Relaxed structures from a DFT study of As on C's site at the intrinsic stacking fault on (111) in SiC (F-43m)

They can include metastable forms, forms that only their symmetry keeps from distorting, and reference structures, such as a clean host or a free molecule. Many lattices were held, and may come from another functional. Learned potentials proposed many of the starting structures, and made any amorphous part.

A periodic cell with the fault and a point defect at one site (1 As, 131 C and 132 Si atoms, charge +1), relaxed in r2SCAN:
264
Lattice="9.2362 -5.3325 0 0 10.6651 0 0 0 27.6685" pbc="T T T"
C 4.619 -2.666 1.875
C 7.697 -2.666 1.875
C 0.001 0 1.874
C 3.079 0 1.874
C 6.158 0 1.875
C 1.54 2.666 1.874
C 4.619 2.666 1.875
C 7.698 2.666 1.875
C 0.001 5.332 1.875
C 3.08 5.332 1.875
C 6.158 5.333 1.875
C 1.54 7.998 1.875
Si 6.158 -3.555 2.498
Si 1.54 -0.889 2.497
Si 4.618 -0.888 2.496
Si 7.697 -0.888 2.498
Si 0 1.778 2.497
Si 3.08 1.778 2.497
Si 6.159 1.778 2.498
Si 1.54 4.443 2.496
Si 4.619 4.444 2.498
Si 7.698 4.444 2.496
Si 0.001 7.11 2.498
Si 3.08 7.109 2.498
C 6.157 -3.554 4.384
C 1.54 -0.889 4.383
C 4.617 -0.888 4.381
C 7.696 -0.888 4.384
C 0 1.778 4.383
C 3.08 1.778 4.383
C 6.159 1.778 4.384
C 1.54 4.442 4.381
C 4.62 4.444 4.384
C 7.699 4.445 4.381
C 0.001 7.109 4.384
C 3.079 7.109 4.384
Si 7.697 -4.443 5.002
Si 3.079 -1.778 5.002
Si 6.155 -1.776 5.003
Si 1.54 0.889 5.002
Si 4.619 0.889 5.002
Si 7.698 0.889 5.007
Si 0 3.556 5.002
Si 3.08 3.555 5.002
Si 6.161 3.557 5.003
Si 1.54 6.218 5.003
Si 4.619 6.221 5.007
Si 0 8.887 5.002
C 7.696 -4.442 6.89
C 6.152 -1.774 6.89
C 9.235 -1.777 6.89
C 1.54 0.889 6.89
C 4.62 0.89 6.89
C 7.697 0.889 6.898
C 3.081 3.555 6.89
C 6.164 3.558 6.89
C 1.54 6.214 6.89
C 4.619 6.221 6.898
C 0.001 8.886 6.89
C 3.079 8.885 6.89
Si 4.617 -2.666 7.515
Si 7.69 -2.662 7.501
Si 3.081 -0.001 7.504
Si 6.156 0.001 7.515
Si 1.54 2.668 7.504
Si 4.626 2.671 7.502
Si 7.7 2.667 7.515
Si 0 5.33 7.515
Si 3.079 5.33 7.515
Si 6.16 5.334 7.515
Si 9.235 5.332 7.504
Si 1.54 7.99 7.502
C 4.614 -2.665 9.41
C 7.68 -2.657 9.386
C 3.081 -0.001 9.395
C 6.155 0.003 9.409
C 1.54 2.668 9.395
C 4.636 2.676 9.386
C 7.702 2.668 9.409
C 0 5.328 9.409
C 3.08 5.328 9.41
C 6.161 5.335 9.409
C 9.235 5.331 9.395
C 1.54 7.979 9.386
Si 6.153 -3.552 10.026
Si 9.213 -3.541 9.979
Si 4.617 -0.888 10.03
Si 7.692 -0.887 10.026
Si 3.104 1.791 9.979
Si 6.163 1.781 10.026
Si 1.54 4.441 10.03
Si 4.624 4.446 10.026
Si 7.699 4.445 10.03
Si 0.001 7.104 10.026
Si 3.079 7.104 10.026
Si 1.54 9.748 9.979
C 6.154 -3.55 11.921
C 9.204 -3.536 11.86
C 4.614 -0.887 11.931
C 7.691 -0.888 11.921
C 3.112 1.796 11.86
C 6.162 1.782 11.921
C 1.54 4.438 11.931
C 4.626 4.444 11.921
C 7.702 4.446 11.931
C 0.003 7.103 11.921
C 3.077 7.103 11.921
C 1.54 9.738 11.86
Si 1.54 0.888 12.235
Si 7.688 -4.439 12.546
Si 9.227 -1.772 12.546
Si 4.629 0.893 12.546
Si 7.698 0.888 12.549
Si 3.089 3.561 12.546
Si 4.619 6.221 12.55
Si 0 8.876 12.546
Si 3.08 8.876 12.546
Si 6.154 -1.776 12.559
Si 6.162 3.557 12.558
Si 1.54 6.216 12.558
As 1.541 0.888 14.438
C 7.698 0.888 14.445
C 4.619 6.221 14.445
C 6.149 -1.773 14.458
C 9.201 -1.729 14.455
C 4.68 0.895 14.455
C 9.212 3.498 14.454
C 3.116 3.604 14.455
C 6.168 3.56 14.458
C 1.54 6.209 14.458
C 7.637 6.227 14.455
C 3.104 8.831 14.455
Si 4.618 -0.889 15.103
Si 7.668 -0.856 15.093
Si 9.223 1.735 15.093
Si 6.202 1.786 15.093
Si 1.54 4.442 15.103
Si 7.699 4.444 15.103
Si 4.648 4.476 15.093
Si 3.094 7.067 15.093
Si 6.115 7.118 15.093
Si 8.992 -3.414 15.195
Si 3.326 1.919 15.196
Si 1.54 9.492 15.196
C 9.203 -3.536 17.037
C 4.613 -0.886 16.994
C 7.691 -0.883 16.987
C 3.114 1.797 17.037
C 6.167 1.78 16.987
C 1.54 4.436 16.994
C 4.626 4.449 16.987
C 7.704 4.446 16.994
C -0.001 7.1 16.987
C 3.082 7.1 16.987
C 6.15 7.112 16.987
C 1.54 9.736 17.037
Si 6.156 -1.777 17.624
Si 9.229 -1.757 17.648
Si 1.541 0.888 17.613
Si 4.642 0.885 17.648
Si 7.698 0.888 17.629
Si 9.224 3.536 17.648
Si 3.088 3.575 17.648
Si 6.161 3.556 17.624
Si 1.541 6.217 17.624
Si 4.619 6.221 17.629
Si 7.676 6.218 17.648
Si 3.094 8.869 17.648
C 6.159 -1.779 19.504
C 1.541 0.888 19.493
C 4.627 0.886 19.517
C 7.698 0.888 19.507
C 9.232 3.549 19.517
C 0 3.562 19.517
C 3.082 3.562 19.517
C 6.158 3.554 19.504
C 1.541 6.221 19.504
C 4.62 6.221 19.507
C 7.691 6.218 19.517
C 3.086 8.882 19.517
Si 4.624 -2.669 20.144
Si 7.696 -2.666 20.142
Si 3.082 -0.002 20.137
Si 6.163 -0.004 20.144
Si 1.541 2.668 20.137
Si 4.622 2.667 20.142
Si 7.694 2.663 20.144
Si 0.002 5.337 20.144
Si 3.08 5.337 20.144
Si 6.155 5.329 20.144
Si 1.541 7.996 20.142
Si 0 10.663 20.137
C 4.622 -2.668 22.021
C 7.698 -2.667 22.019
C 0.002 0 22.015
C 3.08 0 22.016
C 6.161 -0.002 22.021
C 1.541 2.665 22.015
C 4.62 2.666 22.019
C 7.696 2.665 22.02
C 0.002 5.334 22.02
C 3.08 5.334 22.021
C 6.157 5.331 22.02
C 1.541 7.998 22.019
Si 6.16 -3.556 22.65
Si 1.541 -0.889 22.646
Si 4.62 -0.89 22.647
Si 7.699 -0.889 22.649
Si 0.001 1.777 22.646
Si 3.08 1.777 22.646
Si 6.158 1.776 22.65
Si 1.541 4.444 22.647
Si 4.619 4.443 22.65
Si 7.698 4.443 22.647
Si 0.001 7.11 22.649
Si 3.081 7.11 22.65
C 6.159 -3.556 24.528
C 1.541 -0.889 24.526
C 4.619 -0.889 24.527
C 7.699 -0.889 24.528
C 0.001 1.777 24.526
C 3.08 1.777 24.526
C 6.158 1.777 24.528
C 1.541 4.443 24.526
C 4.619 4.443 24.528
C 7.699 4.444 24.526
C 0.001 7.11 24.528
C 3.08 7.11 24.528
Si 7.699 -4.444 25.154
Si 3.08 -1.778 25.154
Si 6.159 -1.778 25.154
Si 1.541 0.888 25.152
Si 4.619 0.888 25.154
Si 7.698 0.888 25.154
Si 0.001 3.554 25.154
Si 3.08 3.554 25.154
Si 6.159 3.555 25.154
Si 1.541 6.221 25.154
Si 4.619 6.221 25.154
Si 0.002 8.888 25.154
C 7.698 -4.444 27.035
C 3.08 -1.778 27.035
C 6.158 -1.777 27.035
C 1.54 0.889 27.034
C 4.619 0.889 27.035
C 7.698 0.889 27.035
C 0.001 3.555 27.035
C 3.08 3.555 27.035
C 6.159 3.555 27.035
C 1.54 6.221 27.035
C 4.619 6.221 27.036
C 0.001 8.888 27.035
Si 4.619 -2.667 27.66
Si 7.698 -2.666 27.66
Si 0.001 0 27.659
Si 3.079 0 27.66
Si 6.158 0 27.66
Si 1.54 2.666 27.659
Si 4.619 2.666 27.66
Si 7.698 2.666 27.66
Si 0.001 5.332 27.66
Si 3.08 5.332 27.66
Si 6.159 5.333 27.66
Si 1.54 7.998 27.66

A periodic cell with the fault and a point defect at one site (1 As, 131 C and 132 Si atoms, charge +1), relaxed in r2SCAN:
264
Lattice="9.2362 -5.3325 0 0 10.6651 0 0 0 27.6685" pbc="T T T"
Si 4.618 -2.667 0
Si 7.697 -2.668 0
Si 3.079 -0.001 0
Si 6.158 -0.001 -0.001
Si 1.54 2.665 0
Si 4.618 2.665 0
Si 7.697 2.665 0
Si 0 5.331 -0.001
Si 3.079 5.332 -0.001
Si 6.157 5.331 0
Si 1.539 7.998 0
Si 0 10.664 -0.001
C 4.619 -2.667 1.881
C 7.697 -2.668 1.881
C 3.079 -0.001 1.882
C 6.158 -0.001 1.881
C 1.54 2.665 1.882
C 4.618 2.665 1.882
C 7.697 2.665 1.881
C 0 5.332 1.881
C 3.079 5.332 1.881
C 6.158 5.332 1.881
C 1.539 7.998 1.881
C 0 10.664 1.881
Si 1.54 -0.89 2.506
Si 4.618 -0.89 2.506
Si 7.697 -0.89 2.506
Si 0 1.776 2.506
Si 3.079 1.776 2.507
Si 6.157 1.776 2.506
Si 1.54 4.442 2.506
Si 4.618 4.443 2.506
Si 7.697 4.442 2.506
Si 0 7.109 2.506
Si 3.079 7.109 2.506
Si 6.158 7.109 2.506
C 6.158 -3.556 4.39
C 1.54 -0.89 4.389
C 4.618 -0.89 4.389
C 7.697 -0.89 4.39
C 0 1.777 4.389
C 3.079 1.777 4.391
C 6.158 1.777 4.389
C 1.54 4.443 4.389
C 4.618 4.443 4.389
C 7.697 4.443 4.39
C 0 7.109 4.39
C 3.079 7.109 4.39
Si 7.697 -4.445 5.012
Si 3.079 -1.778 5.012
Si 6.157 -1.778 5.011
Si 1.539 0.888 5.012
Si 4.619 0.888 5.012
Si 7.697 0.888 5.012
Si 0 3.554 5.012
Si 3.079 3.554 5.012
Si 6.158 3.554 5.012
Si 1.54 6.22 5.012
Si 4.618 6.22 5.012
Si 0.001 8.887 5.012
C 7.698 -4.444 6.898
C 3.079 -1.779 6.898
C 6.157 -1.778 6.897
C 1.539 0.888 6.899
C 4.619 0.888 6.899
C 7.697 0.888 6.898
C 0 3.555 6.898
C 3.079 3.555 6.899
C 6.158 3.555 6.899
C 1.54 6.22 6.898
C 4.619 6.22 6.898
C 0.001 8.887 6.897
Si 7.696 -2.666 7.517
Si 0 -0.001 7.519
Si 3.079 -0.001 7.518
Si 6.158 -0.001 7.519
Si 1.54 2.666 7.518
Si 4.619 2.666 7.518
Si 7.699 2.666 7.517
Si -0.001 5.333 7.517
Si 3.079 5.332 7.519
Si 6.159 5.333 7.517
Si 1.54 7.997 7.517
Si 4.619 7.997 7.517
C 7.694 -2.665 9.405
C 0 -0.001 9.408
C 3.079 -0.002 9.407
C 6.158 -0.001 9.408
C 9.234 0.001 9.405
C 1.539 2.667 9.407
C 4.62 2.667 9.407
C 7.7 2.668 9.405
C 3.079 5.333 9.408
C 6.161 5.334 9.405
C 1.54 7.995 9.405
C 4.618 7.995 9.405
Si 6.158 -3.555 10.027
Si 9.231 -3.553 10.02
Si 4.619 -0.895 10.02
Si 7.697 -0.889 10.028
Si 3.079 1.777 10.021
Si 6.164 1.78 10.02
Si 1.535 4.447 10.02
Si 4.624 4.447 10.02
Si 7.698 4.443 10.028
Si 0 7.11 10.027
Si 3.079 7.11 10.028
Si 1.539 9.77 10.02
C 6.158 -3.555 11.92
C 9.225 -3.551 11.907
C 4.621 -0.901 11.907
C 7.699 -0.89 11.922
C 3.08 1.777 11.921
C 6.17 1.781 11.907
C 7.696 4.443 11.922
C 1.531 4.451 11.907
C 4.628 4.451 11.907
C 0.001 7.11 11.92
C 3.08 7.111 11.922
C 1.538 9.764 11.907
Si 3.079 -1.777 12.546
Si 6.162 -1.781 12.546
Si 1.513 0.873 12.501
Si 4.646 0.873 12.501
Si 7.703 0.887 12.546
Si 0.001 3.554 12.546
Si 3.08 3.586 12.501
Si 6.158 3.555 12.546
Si 9.233 3.551 12.546
Si 1.539 6.226 12.546
Si 4.62 6.226 12.546
Si 7.693 6.219 12.546
C 6.164 -1.78 14.444
C 1.506 0.869 14.386
C 4.653 0.869 14.386
C 7.702 0.885 14.444
C 3.079 3.594 14.386
C 9.231 3.552 14.444
C 1.541 6.227 14.444
C 4.618 6.227 14.444
C 7.692 6.217 14.444
C 3.08 -1.772 14.453
C 0.006 3.552 14.453
C 6.153 3.552 14.452
Si 3.079 1.777 14.746
Si 6.158 -3.555 15.074
Si 9.226 -3.561 15.069
Si 4.629 -0.895 15.069
Si 7.701 -0.891 15.078
Si 6.168 1.771 15.069
Si 7.694 4.442 15.078
Si 1.54 4.456 15.069
Si 4.619 4.455 15.069
Si 0.001 7.11 15.074
Si 3.079 7.114 15.078
Si 1.53 9.77 15.069
C 6.159 -3.556 16.971
C 9.176 -3.562 16.976
C 4.656 -0.939 16.976
C 7.707 -0.895 16.976
As 3.08 1.777 16.959
C 6.22 1.77 16.976
C 7.688 4.438 16.976
C 1.516 4.5 16.976
C 4.643 4.5 16.976
C 0.001 7.109 16.971
C 3.08 7.121 16.976
C 1.503 9.727 16.976
Si 3.079 -1.777 17.614
Si 6.19 -1.809 17.611
Si 7.74 0.877 17.611
Si 9.206 3.524 17.611
Si 0.001 3.555 17.614
Si 6.158 3.555 17.614
Si 7.656 6.209 17.611
Si 1.53 6.263 17.611
Si 4.63 6.264 17.611
Si 1.297 0.748 17.714
Si 4.863 0.748 17.714
Si 3.08 3.835 17.714
C 3.079 -1.775 19.495
C 6.168 -1.782 19.499
C 7.706 0.882 19.499
C 0.003 3.553 19.495
C 6.156 3.553 19.495
C 9.227 3.55 19.499
C 1.541 6.231 19.5
C 4.618 6.231 19.499
C 7.689 6.214 19.5
C 1.507 0.869 19.552
C 4.653 0.869 19.553
C 3.08 3.593 19.552
Si 4.623 -2.661 20.135
Si 7.701 -2.673 20.135
Si 3.08 -0.012 20.144
Si 1.53 2.672 20.144
Si 4.629 2.672 20.144
Si 7.694 2.659 20.136
Si 0.008 5.332 20.135
Si 6.151 5.332 20.136
Si 1.536 8.004 20.136
Si 6.189 -0.018 20.173
Si 9.206 5.314 20.173
Si 3.08 5.367 20.173
C 4.619 -2.663 22.016
C 7.7 -2.67 22.016
C 3.079 -0.001 22.02
C 6.17 -0.008 22.038
C 1.54 2.666 22.02
C 4.619 2.666 22.02
C 7.694 2.663 22.016
C 0.004 5.33 22.016
C 3.079 5.346 22.038
C 6.154 5.33 22.016
C 9.225 5.325 22.038
C 1.539 8.002 22.016
Si 6.158 -3.556 22.648
Si 0.001 7.109 22.648
Si 9.235 -3.557 22.655
Si 4.621 -0.89 22.655
Si 7.707 -0.895 22.659
Si 3.079 1.777 22.651
Si 6.16 1.775 22.655
Si 1.54 4.445 22.655
Si 4.618 4.445 22.655
Si 7.688 4.438 22.659
Si 3.079 7.12 22.659
Si 1.538 9.775 22.655
C 6.158 -3.556 24.527
C 1.54 -0.89 24.533
C 4.619 -0.89 24.532
C 7.701 -0.892 24.535
C 0 1.776 24.532
C 3.079 1.776 24.529
C 6.158 1.776 24.532
C 1.54 4.443 24.532
C 4.618 4.443 24.533
C 7.693 4.44 24.535
C 0 7.109 24.527
C 3.079 7.114 24.535
Si 3.079 -1.776 25.164
Si 6.159 -1.779 25.16
Si 1.54 0.888 25.161
Si 4.618 0.888 25.161
Si 7.698 0.887 25.16
Si 0.002 3.553 25.164
Si 3.079 3.554 25.161
Si 6.156 3.553 25.164
Si 1.54 6.222 25.16
Si 4.619 6.222 25.16
Si 7.696 6.22 25.16
Si -0.001 8.886 25.16
C 3.079 -1.778 27.043
C 6.158 -1.779 27.04
C 1.54 0.888 27.041
C 4.618 0.888 27.041
C 7.697 0.888 27.04
C 0.001 3.553 27.043
C 3.079 3.554 27.04
C 6.157 3.553 27.043
C 1.539 6.22 27.04
C 4.618 6.221 27.04
C 7.697 6.22 27.04
C 0 8.886 27.04

A periodic cell with the fault and a point defect at one site (1 As, 131 C and 132 Si atoms, charge +1), relaxed in r2SCAN:
264
Lattice="9.2362 -5.3325 0 0 10.6651 0 0 0 27.6685" pbc="T T T"
C 7.696 -2.666 1.871
C 0.002 0.001 1.869
C 3.079 -0.001 1.87
C 6.157 0.001 1.869
C 1.54 2.666 1.87
C 4.619 2.666 1.87
C 7.698 2.667 1.871
C -0.001 5.333 1.871
C 3.079 5.331 1.869
C 6.159 5.333 1.871
C 1.54 7.997 1.871
C 4.619 7.997 1.871
Si 6.158 -3.555 2.493
Si 1.54 -0.89 2.49
Si 4.619 -0.89 2.49
Si 7.695 -0.887 2.49
Si 0 1.778 2.49
Si 3.079 1.777 2.489
Si 6.159 1.778 2.49
Si 1.539 4.444 2.49
Si 4.619 4.444 2.49
Si 7.7 4.445 2.49
Si 0 7.11 2.493
Si 3.079 7.107 2.49
C 6.158 -3.555 4.383
C 9.235 -3.553 4.378
C 4.618 -0.891 4.378
C 7.692 -0.885 4.377
C 3.079 1.778 4.378
C 6.159 1.779 4.378
C 1.538 4.444 4.378
C 4.621 4.444 4.378
C 7.703 4.447 4.376
C 0 7.11 4.383
C 3.079 7.104 4.377
C 1.54 9.774 4.378
Si 7.698 -4.442 5.001
Si 6.156 -1.777 5.001
Si 9.229 -1.773 4.989
Si 1.538 0.888 4.992
Si 4.62 0.888 4.992
Si 7.696 0.89 5.001
Si 3.079 3.557 4.992
Si 6.166 3.56 4.989
Si 1.539 6.22 5.001
Si 4.619 6.22 5.001
Si 0.002 8.888 5.001
Si 3.079 8.879 4.989
C 7.699 -4.441 6.895
C 6.154 -1.777 6.895
C 9.22 -1.768 6.873
C 1.537 0.888 6.883
C 4.62 0.888 6.883
C 7.695 0.892 6.895
C 3.079 3.557 6.883
C 6.174 3.565 6.873
C 1.538 6.218 6.895
C 4.619 6.218 6.895
C 0.003 8.888 6.895
C 3.079 8.869 6.873
Si 7.693 -2.664 7.513
Si -0.001 0 7.514
Si 3.079 -0.029 7.468
Si 6.158 0 7.514
Si 9.232 0.002 7.513
Si 1.514 2.681 7.468
Si 4.643 2.681 7.469
Si 7.701 2.669 7.513
Si 3.079 5.334 7.514
Si 6.162 5.335 7.513
Si 1.54 7.994 7.513
Si 4.618 7.994 7.513
C 7.694 -2.664 9.409
C 3.078 -0.039 9.353
C 6.159 -0.001 9.412
C 9.233 0.001 9.409
C 1.505 2.686 9.353
C 4.652 2.686 9.353
C 7.699 2.669 9.409
C 3.079 5.335 9.411
C 6.16 5.333 9.408
C 9.234 5.332 9.411
C 1.54 7.996 9.409
C 4.617 7.996 9.409
Si 3.079 1.778 9.718
Si 6.157 -3.555 10.032
Si 9.224 -3.56 10.028
Si 4.629 -0.896 10.029
Si 7.7 -0.89 10.04
Si 6.169 1.772 10.029
Si 7.693 4.442 10.04
Si 1.538 4.457 10.029
Si 4.619 4.457 10.028
Si 0 7.11 10.032
Si 3.079 7.114 10.04
Si 1.528 9.769 10.029
C 6.157 -3.555 11.922
C 9.174 -3.556 11.931
C 4.65 -0.941 11.932
C 7.704 -0.893 11.934
As 3.078 1.778 11.912
C 6.219 1.776 11.932
C 7.689 4.44 11.934
C 1.509 4.498 11.932
C 4.647 4.498 11.931
C 0 7.11 11.922
C 3.078 7.119 11.934
C 1.507 9.724 11.931
Si 6.184 -1.811 12.57
Si 9.233 -1.776 12.584
Si 7.739 0.882 12.57
Si 9.208 3.522 12.57
Si 6.16 3.557 12.584
Si 7.654 6.215 12.57
Si 1.523 6.262 12.57
Si 4.633 6.262 12.57
Si 3.078 8.885 12.584
Si 1.294 0.747 12.669
Si 4.863 0.747 12.669
Si 3.078 3.839 12.669
C 3.078 -1.772 14.472
C 6.163 -1.783 14.463
C 1.504 0.869 14.511
C 4.652 0.869 14.511
C 7.704 0.886 14.463
C 9.23 3.55 14.463
C 0.004 3.552 14.472
C 3.078 3.595 14.511
C 6.152 3.552 14.472
C 1.537 6.229 14.463
C 4.619 6.229 14.463
C 7.689 6.219 14.463
Si 6.157 -3.555 15.109
Si 9.214 -3.551 15.129
Si 4.625 -0.909 15.129
Si 7.698 -0.89 15.106
Si 3.078 1.778 15.091
Si 6.179 1.781 15.129
Si 7.695 4.443 15.106
Si 1.525 4.461 15.129
Si 4.632 4.461 15.129
Si 0 7.11 15.109
Si 3.078 7.112 15.106
Si 1.531 9.756 15.129
C 6.157 -3.555 16.993
C 9.23 -3.552 17.004
C 4.618 -0.896 17.004
C 7.695 -0.888 16.992
C 3.079 1.777 16.978
C 6.164 1.781 17.004
C 1.533 4.447 17.004
C 4.624 4.448 17.004
C 7.699 4.445 16.992
C 0 7.11 16.993
C 3.079 7.108 16.992
C 1.539 9.769 17.004
Si 6.159 -1.78 17.629
Si 9.231 -1.775 17.632
Si 1.538 0.888 17.621
Si 4.619 0.888 17.621
Si 7.7 0.888 17.629
Si 3.079 3.556 17.621
Si 6.162 3.558 17.632
Si 9.234 3.552 17.629
Si 1.538 6.224 17.629
Si 4.619 6.224 17.629
Si 7.694 6.221 17.629
Si 3.079 8.882 17.632
C 6.159 -1.779 19.505
C 9.235 -1.777 19.507
C 1.541 0.889 19.499
C 4.618 0.889 19.499
C 7.699 0.888 19.505
C 3.079 3.554 19.499
C 6.159 3.556 19.507
C 1.54 6.222 19.505
C 4.619 6.222 19.505
C 7.696 6.22 19.505
C -0.001 8.886 19.505
C 3.079 8.885 19.507
Si 4.619 -2.667 20.136
Si 7.697 -2.667 20.136
Si 0 0 20.132
Si 3.079 0 20.131
Si 6.158 0 20.132
Si 1.54 2.666 20.131
Si 4.619 2.666 20.131
Si 7.698 2.666 20.136
Si 0.001 5.333 20.136
Si 3.079 5.332 20.132
Si 6.158 5.333 20.136
Si 1.539 7.998 20.136
C 4.619 -2.667 22.014
C 7.697 -2.667 22.015
C 0.001 0 22.012
C 3.079 0 22.011
C 6.158 0 22.012
C 1.54 2.666 22.011
C 4.619 2.666 22.011
C 7.698 2.666 22.014
C 0.001 5.332 22.015
C 3.079 5.331 22.012
C 6.158 5.332 22.014
C 1.54 7.998 22.015
Si 6.158 -3.555 22.642
Si 1.54 -0.889 22.64
Si 4.619 -0.889 22.64
Si 7.697 -0.889 22.64
Si 0.001 1.777 22.64
Si 3.079 1.777 22.639
Si 6.158 1.777 22.64
Si 1.54 4.443 22.64
Si 4.619 4.443 22.64
Si 7.698 4.444 22.64
Si 0.001 7.11 22.642
Si 3.079 7.109 22.64
C 6.158 -3.555 24.522
C 1.54 -0.889 24.521
C 4.619 -0.889 24.521
C 7.697 -0.889 24.522
C 0.001 1.777 24.521
C 3.079 1.777 24.52
C 6.158 1.777 24.521
C 1.54 4.443 24.521
C 4.619 4.443 24.521
C 7.698 4.444 24.522
C 0.001 7.11 24.523
C 3.079 7.109 24.522
Si 7.698 -4.444 25.147
Si 3.08 -1.778 25.146
Si 6.158 -1.778 25.147
Si 1.54 0.888 25.146
Si 4.619 0.889 25.146
Si 7.697 0.889 25.147
Si 0.001 3.555 25.146
Si 3.079 3.554 25.146
Si 6.158 3.555 25.146
Si 1.54 6.221 25.147
Si 4.619 6.221 25.147
Si 0.001 8.887 25.147
C 7.698 -4.444 27.03
C 3.08 -1.778 27.031
C 6.158 -1.778 27.031
C 1.541 0.889 27.03
C 4.618 0.889 27.03
C 7.697 0.889 27.031
C 0 3.555 27.031
C 3.079 3.554 27.03
C 6.159 3.555 27.031
C 1.54 6.22 27.031
C 4.619 6.22 27.031
C 0.001 8.887 27.031
Si 4.619 -2.667 27.653
Si 7.697 -2.666 27.653
Si 0.001 0 27.652
Si 3.08 0 27.652
Si 6.158 0 27.652
Si 1.54 2.666 27.652
Si 4.619 2.666 27.652
Si 7.698 2.666 27.653
Si 0 5.333 27.653
Si 3.08 5.331 27.652
Si 6.159 5.333 27.653
Si 1.54 7.998 27.653
